Relaxed structures from a DFT study of the aqueous equilibrium [Hf(OH)2(H2O)6]²⁺ + C2H4O2 ⇌ [Hf(C2H3O2)(OH)(H2O)4]²⁺ + 3 H2O; ligand, in any protonation state: acetate

They can include metastable forms and fragments. Learned potentials proposed many of the starting structures.

A dissolved species (2 C, 14 H, 1 Hf and 8 O atoms, charge +2, singlet), relaxed in B3LYP-D4 in a continuum of water:
25
pbc="F F F"
Hf 0.648 0.21 0.084
O -1.575 0.366 0.094
C -1.78 -0.871 -0.181
C -3.164 -1.399 -0.347
O -0.749 -1.597 -0.322
H -3.171 -2.496 -0.329
H -3.819 -0.988 0.434
H -3.546 -1.051 -1.321
O 2.483 0.941 0.272
O 1.961 -1.623 -0.224
O 0.565 -0.904 2.026
O 0.628 -0.031 -2.145
O 0.27 2.223 -0.922
O 0.21 1.649 1.809
H 2.723 1.86 0.454
H 2.864 -1.465 -0.548
H 1.609 -2.382 -0.718
H 0.968 -1.785 2.1
H 0.752 -0.418 2.847
H 0.925 -0.859 -2.557
H 0.935 0.704 -2.701
H -0.654 2.524 -0.962
H 0.79 2.975 -0.591
H 0.816 2.405 1.891
H -0.69 2.012 1.857

A dissolved species (2 C, 16 H, 1 Hf and 9 O atoms, charge +2, singlet), relaxed in B3LYP-D4 in a continuum of water:
28
pbc="F F F"
Hf 0.331 0.442 0.3
O -1.02 -0.77 -0.776
C -2.183 -1.334 -0.684
C -2.776 -1.824 -1.976
O -2.779 -1.468 0.402
H -3.747 -2.306 -1.811
H -2.078 -2.533 -2.448
H -2.891 -0.972 -2.664
O 1.522 -0.583 -1.471
O 1.097 1.152 2.368
O 0.084 1.623 -1.67
O 2.355 1.451 0.024
O 1.535 -1.29 1.158
O -0.864 1.998 0.663
O -0.895 -0.566 1.903
H -0.026 2.584 -1.575
H 1.961 0.847 2.693
H 1.085 -1.379 -1.817
H 2.631 1.748 -0.859
H -1.124 -0.021 2.672
H -1.237 2.14 1.544
H 1.403 -1.542 2.087
H 1.049 2.104 2.556
H 2.628 2.143 0.649
H 2.459 -0.81 -1.358
H 2.482 -1.386 0.963
H 0.744 1.476 -2.367
H -1.748 -0.924 1.497

A dissolved species (2 C, 12 H, 1 Hf and 7 O atoms, charge +2, singlet), relaxed in B3LYP-D4 in a continuum of water:
22
pbc="F F F"
Hf 0.301 0.606 -0.155
O -1.545 -0.18 0.787
C -1.814 -0.94 -0.204
C -2.995 -1.843 -0.213
O -0.98 -0.898 -1.171
H -3.809 -1.418 0.388
H -3.32 -2.045 -1.242
H -2.686 -2.797 0.248
O 1.437 -1.111 0.751
O 2.278 1.667 -0.009
O 0.325 1.332 1.939
O 1.413 -0.027 -1.968
O -0.495 2.163 -0.922
H 1.702 -1.901 0.251
H 1.363 -1.366 1.686
H 2.29 2.63 0.12
H 2.99 1.294 0.54
H 1.137 1.597 2.403
H -0.296 0.979 2.599
H 1.188 -0.841 -2.45
H 2.367 0.13 -2.072
H -0.854 2.969 -1.307

A dissolved species (2 C, 16 H, 1 Hf and 9 O atoms, charge +2, singlet), relaxed in B3LYP-D4 in a continuum of water:
28
pbc="F F F"
Hf 0.224 -0.424 0.809
O -0.008 0.772 -1.154
C -0.688 1.753 -1.526
C -0.623 2.254 -2.931
O -1.458 2.402 -0.709
H -0.235 1.477 -3.6
H -1.609 2.607 -3.261
H 0.067 3.116 -2.948
O 1.766 1.318 0.742
O 1.997 -1.02 -0.509
O 1.161 -0.639 2.567
O -1.531 -1.404 1.947
O 0.628 -2.719 1.107
O -1.003 1.135 1.368
O -1.05 -1.556 -0.731
H -1.373 1.957 0.244
H 1.422 2.199 0.518
H 2.31 1.436 1.538
H 2.378 -0.327 -1.074
H 1.934 -1.82 -1.057
H 1.316 0.111 3.156
H -1.471 -2.373 2.007
H -2.429 -1.204 1.634
H 0.717 -3.312 0.343
H 1.386 -2.899 1.689
H -1.62 1.073 2.111
H -1.352 -2.471 -0.606
H -0.855 -1.443 -1.676

A dissolved species (2 C, 14 H, 1 Hf and 8 O atoms, charge +2, singlet), relaxed in B3LYP-D4 in a continuum of water:
25
pbc="F F F"
Hf 0.058 -0.516 -0.607
O 0.084 0.402 1.296
C -0.579 0.475 2.408
C 0.089 1.23 3.522
O -1.701 -0.047 2.551
H 1.051 0.748 3.756
H 0.311 2.253 3.183
H -0.543 1.258 4.417
O -1.295 -1.109 -2.303
O 1.252 -0.697 -2.554
O -1.969 -0.91 0.171
O 0.707 -2.265 -0.171
O 2.082 0.447 -0.273
O -0.509 1.514 -1.412
H -0.031 2.313 -1.136
H -2.388 -1.773 0.02
H 1.448 0.117 -3.049
H 1.105 -3.137 -0.088
H 2.627 0.817 -0.987
H -2.237 -0.87 -2.321
H 2.134 1.053 0.486
H -2.036 -0.672 1.159
H -0.778 1.646 -2.337
H 2.08 -1.204 -2.518
H -0.961 -1.072 -3.215

A dissolved species with 12 outer waters (2 C, 38 H, 1 Hf and 20 O atoms, charge +2, singlet), relaxed in B3LYP-D4 in a continuum of water:
61
pbc="F F F"
Hf 0.498 -0.347 -0.601
O -1.596 -0.023 -1.352
C -1.784 -1.214 -1.774
C -3.088 -1.621 -2.373
O -0.817 -2.021 -1.634
H -2.998 -2.579 -2.899
H -3.819 -1.724 -1.555
H -3.454 -0.835 -3.049
O 2.338 0.329 0.004
O 1.768 -2.196 -0.514
O -0.423 -1.555 1.023
O 1.302 -0.552 -2.687
O 0.407 1.723 -1.598
O -0.182 1.019 1.005
H 2.558 1.271 -0.134
H 2.735 -2.088 -0.706
H 1.456 -3.047 -0.911
H -0.431 -2.557 0.974
H -0.106 -1.326 1.952
H 1.383 -1.457 -3.025
H 0.903 0.006 -3.418
H -0.445 2.213 -1.4
H 1.133 2.329 -1.304
H 0.376 1.762 1.341
H -1.141 1.295 1.079
O 0.504 -1.06 3.441
H -0.085 -0.499 3.968
H 1.307 -0.507 3.268
O 2.408 3.119 -0.451
H 3.034 3.807 -0.719
H 2.155 3.294 0.484
O 2.653 0.457 2.686
H 3.555 0.238 2.966
H 2.621 0.308 1.702
O -0.547 -4.211 1.002
H -0.143 -4.488 0.15
H 0.023 -4.586 1.69
O 1.487 2.87 2.094
H 1.176 3.454 2.803
H 2.018 2.159 2.524
O 0.136 1.141 -4.341
H 0.703 1.581 -4.994
H 0.144 1.722 -3.555
O -3.461 3.023 3.414
H -3.625 3.967 3.257
H -2.769 3.007 4.094
O -2.743 1.677 1.122
H -3.003 2.152 1.947
H -3.074 0.749 1.207
O 0.507 -4.367 -1.545
H -0.156 -3.756 -1.928
H 0.755 -4.996 -2.239
O -3.223 -1.016 1.294
H -3.471 -1.326 2.178
H -2.273 -1.246 1.203
O -1.869 3.038 -1.121
H -2.276 2.602 -0.336
H -1.715 3.956 -0.851
O 4.31 -1.343 -0.737
H 4.613 -1.158 -1.639
H 3.749 -0.565 -0.485

A dissolved species with 12 outer waters (2 C, 38 H, 1 Hf and 20 O atoms, charge +2, singlet), relaxed in B3LYP-D4 in a continuum of water:
61
pbc="F F F"
Hf -1.05 -0.159 -0.247
O -3.09 0.437 -1.032
C -3.444 -0.758 -1.345
C -4.795 -1.025 -1.917
O -2.593 -1.668 -1.134
H -4.928 -2.09 -2.138
H -5.558 -0.689 -1.197
H -4.922 -0.426 -2.832
O 0.804 0.217 0.553
O -0.15 -2.264 -0.022
O -2.044 -1.037 1.52
O -0.31 -0.584 -2.28
O -0.732 1.813 -1.363
O -1.605 1.466 1.2
H 0.964 1.074 0.974
H 0.484 -2.334 0.734
H 0.299 -2.654 -0.818
H -2.189 -2.021 1.524
H -1.57 -0.812 2.377
H 0.043 -1.49 -2.476
H 0.319 0.052 -2.735
H -1.437 2.459 -1.203
H 0.126 2.294 -1.188
H -1.016 2.271 1.277
H -2.549 1.773 1.191
O 1.547 0.869 -3.481
H 1.32 1.802 -3.616
H 2.186 0.868 -2.735
O 1.592 3.028 -0.812
H 2.222 2.286 -0.946
H 1.885 3.738 -1.404
O 0.11 3.459 1.568
H 0.526 3.008 2.335
H 0.751 3.393 0.829
O 2.929 0.531 -1.105
H 3.748 0.639 -0.563
H 2.198 0.289 -0.479
O 0.942 -2.944 -2.353
H 1.896 -2.662 -2.409
H 0.837 -3.749 -2.881
O 0.84 1.869 3.763
H 1.767 1.578 3.774
H 0.724 2.335 4.606
O -0.573 -0.617 3.696
H 0.171 -1.167 3.372
H -0.185 0.285 3.74
O 1.438 -1.839 2.141
H 2.369 -2.088 2.247
H 1.427 -0.984 1.636
O -2.237 -3.715 1.29
H -1.923 -4.221 2.056
H -1.453 -3.611 0.717
O 3.41 -1.9 -2.38
H 4.052 -2.381 -1.836
H 3.275 -1.037 -1.918
O 5.254 0.835 0.31
H 5.266 1.632 0.864
H 5.431 0.108 0.927
O -4.228 2.033 0.908
H -4.122 1.543 0.066
H -4.451 2.94 0.65

A dissolved species with 12 outer waters (2 C, 36 H, 1 Hf and 19 O atoms, charge +2, singlet), relaxed in B3LYP-D4 in a continuum of water:
58
pbc="F F F"
Hf -0.799 0.191 -0.46
O -2.722 -0.746 0.284
C -2.957 -1.325 -0.832
C -4.159 -2.183 -1.026
O -2.094 -1.132 -1.746
H -5.053 -1.646 -0.677
H -4.268 -2.479 -2.076
H -4.047 -3.081 -0.396
O 0.319 -1.632 0.137
O 1.055 1.348 -0.223
O -0.781 0.506 1.692
O 0.326 -0.055 -2.373
O -1.676 1.861 -0.931
H 0.749 -2.227 -0.536
H 0.868 -1.662 0.967
H 1.028 2.296 0.078
H 1.886 0.931 0.138
H -0.084 1.072 2.128
H -1.053 -0.216 2.328
H 0.055 -0.789 -2.998
H 1.307 -0.184 -2.252
H -1.458 2.778 -1.199
O -4.123 -1.136 2.635
H -4.58 -0.327 2.91
H -3.76 -0.939 1.741
O 1.01 2.143 2.822
H 1.905 1.825 2.619
H 0.887 2.903 2.217
O 1.534 -3.044 -1.798
H 2.002 -3.869 -1.596
H 2.227 -2.354 -1.932
O 0.857 -0.388 4.505
H 0.862 0.559 4.288
H -0.067 -0.668 4.339
O 3.227 0.08 0.629
H 3.974 0.553 1.024
H 2.884 -0.546 1.316
O 0.89 3.908 0.548
H 0.354 4.19 -0.234
H 1.729 4.388 0.473
O -0.565 4.243 -1.73
H -0.972 5.029 -2.125
H -0.124 3.749 -2.469
O -1.539 -1.371 3.435
H -1.287 -2.257 3.131
H -2.52 -1.317 3.304
O 1.921 -1.595 2.301
H 1.569 -1.168 3.128
H 2.32 -2.434 2.578
O -0.086 -2.213 -3.888
H 0.409 -2.181 -4.721
H 0.487 -2.721 -3.269
O 2.919 -0.71 -1.985
H 3.631 -0.437 -2.582
H 3.19 -0.436 -1.077
O 0.513 2.57 -3.594
H 1.461 2.669 -3.768
H 0.424 1.677 -3.2

A dissolved species with 12 outer waters (2 C, 36 H, 1 Hf and 19 O atoms, charge +2, singlet), relaxed in B3LYP-D4 in a continuum of water:
58
pbc="F F F"
Hf -1.237 0.182 -0.747
O -3.09 -0.585 0.248
C -3.533 -1.128 -0.819
C -4.807 -1.898 -0.841
O -2.799 -0.994 -1.853
H -5.527 -1.468 -0.132
H -5.222 -1.935 -1.857
H -4.58 -2.927 -0.516
O -0.106 -1.548 -0.037
O 0.804 1.118 -0.666
O -1.169 0.881 1.314
O -0.399 -0.361 -2.726
O -1.877 1.953 -1.392
H 0.665 -1.902 -0.584
H 0.178 -1.604 0.919
H 0.755 2.111 -0.655
H 1.398 0.834 0.098
H -0.426 1.395 1.728
H -2.023 1.206 1.735
H -0.362 -1.338 -2.986
H 0.462 0.016 -2.967
H -1.348 2.767 -1.286
O 3.886 -3.094 0.283
H 4.559 -3.72 -0.026
H 4.301 -2.204 0.198
O -3.432 1.799 2.295
H -3.293 2.583 2.848
H -3.826 2.139 1.45
O 0.276 3.754 -0.746
H 0.263 4.222 0.105
H 0.758 4.339 -1.352
O -0.03 0.026 4.38
H -0.997 0.053 4.442
H 0.216 0.858 3.919
O 1.911 -2.425 -1.482
H 2.604 -2.796 -0.88
H 2.31 -1.606 -1.854
O 0.802 2.08 2.665
H 1.595 1.685 2.238
H 0.945 3.037 2.701
O 2.403 0.38 1.296
H 3.276 0.124 0.916
H 2.02 -0.43 1.704
O 0.886 -1.625 2.428
H 0.493 -1.112 3.183
H 1.18 -2.474 2.79
O -4.306 2.513 -0.183
H -4.525 3.445 -0.335
H -3.461 2.359 -0.674
O 2.972 0.046 -2.221
H 3.176 0.409 -3.096
H 2.281 0.623 -1.838
O 4.619 -0.455 -0.084
H 4.212 -0.221 -0.952
H 5.497 -0.045 -0.071
O -0.138 -2.914 -3.222
H 0.13 -3.141 -4.125
H 0.679 -2.986 -2.676
